Relaxed point defects in Cu3P2K3 (R-3m)

Each is one defect in a periodic cell, named by the atoms that it adds and removes. Nearby atoms may have rearranged, and its site needn't be the most stable one. Unless it was free, the lattice is the bulk crystal's, which may come from another functional.

One interstitial H atom (Cu18HK18P12, charge +1), loosely relaxed in r2SCAN+rVV10:
49
Lattice="-2.8076 -8.105 6.6143 -8.4229 1.621 6.6143 -8.4229 -1.621 -6.6143" pbc="T T T"
K -8.412 -1.626 -4.827
K -8.406 -4.93 -1.811
P -11.236 -6.477 -1.535
P -8.407 -1.781 -1.548
P -14.041 -1.624 -1.51
Cu -12.631 -7.288 0.006
Cu -9.832 -7.286 0.006
Cu -5.618 -4.872 0.014
Cu -11.215 -4.836 -0.027
Cu -15.445 -2.433 0.019
Cu -12.623 -2.431 0.003
Cu -9.846 -2.404 0.039
Cu -6.963 -2.414 0.038
Cu -4.209 -2.431 0.014
Cu -14.038 0.004 0.016
Cu -2.809 0.001 0.02
Cu -8.436 -0.112 0.107
P -8.435 -8.094 1.548
P -11.214 -3.24 1.545
P -5.598 -3.25 1.552
K -14.05 -4.86 1.822
K -8.389 -4.866 1.862
K -11.271 0.016 1.877
K -5.57 0.008 1.875
K -11.229 -6.337 3.159
K -16.836 -6.509 3.315
K -14.004 -1.658 3.28
K -2.824 -1.668 3.276
K -5.601 -6.481 3.352
K -8.429 -1.629 3.395
K -14.05 -8.11 4.799
K -8.396 -8.11 4.797
K -11.232 -3.248 4.827
K -5.637 -3.25 4.817
H -11.193 -8.428 4.989
P -14.023 -4.88 5.102
P -8.445 -4.889 5.115
P -11.229 -0.003 5.105
Cu -15.441 -5.681 6.631
Cu -12.633 -5.716 6.634
Cu -9.842 -5.742 6.62
Cu -7.023 -5.686 6.643
Cu -8.436 -3.256 6.639
Cu -9.835 -0.819 6.644
P -11.235 -6.555 8.16
P -5.589 -6.48 8.168
P -8.42 -1.626 8.17
K -11.212 -3.279 8.434
K -11.23 -6.487 11.432

One interstitial H atom (Cu18HK18P12, charge -1), relaxed in r2SCAN+rVV10:
49
Lattice="-2.8076 -8.105 6.6143 -8.4229 1.621 6.6143 -8.4229 -1.621 -6.6143" pbc="T T T"
K -8.412 -1.62 -4.83
K -11.19 -3.189 -3.229
K -8.453 -4.845 -1.827
P -14.039 -1.611 -1.553
P -8.363 -1.636 -1.601
P -11.245 -6.489 -1.546
Cu -6.943 -2.447 -0.081
Cu -12.633 -7.294 0.008
Cu -9.832 -7.285 -0.015
Cu -11.267 -4.862 0.001
Cu -12.663 -2.434 0.017
Cu -4.207 -2.428 0.009
Cu -2.815 -0.001 0.018
Cu -9.744 -2.327 0.133
Cu -8.448 -0.063 0.116
H -9.261 -1.099 1.173
P -8.423 -8.087 1.516
P -11.294 -3.283 1.536
P -5.612 -3.24 1.535
K -14.056 -4.887 1.838
K -8.447 -4.82 1.784
K -5.645 0.01 1.792
K -11.26 0.048 1.888
K -11.217 -6.525 3.344
K -5.606 -6.447 3.284
K -14.053 -1.637 3.294
K -8.391 -1.622 3.41
K -8.431 -8.096 4.774
K -11.228 -3.248 4.781
K -5.603 -3.238 4.794
K -13.989 -8.119 4.864
P -8.394 -4.868 5.043
P -14.05 -4.853 5.064
P -11.231 0.005 5.094
Cu -16.837 -8.09 6.593
Cu -15.443 -5.658 6.602
Cu -6.998 -5.675 6.593
Cu -12.622 -5.622 6.61
Cu -9.822 -5.641 6.593
Cu -8.415 -3.257 6.597
Cu -14.036 -3.235 6.602
Cu -9.816 -0.814 6.61
Cu -7.012 -0.807 6.602
P -11.2 -6.358 8.149
P -8.403 -1.628 8.136
P -5.62 -6.484 8.165
K -11.215 -3.176 8.45
K -8.428 -4.868 9.899
K -11.239 -6.471 11.385
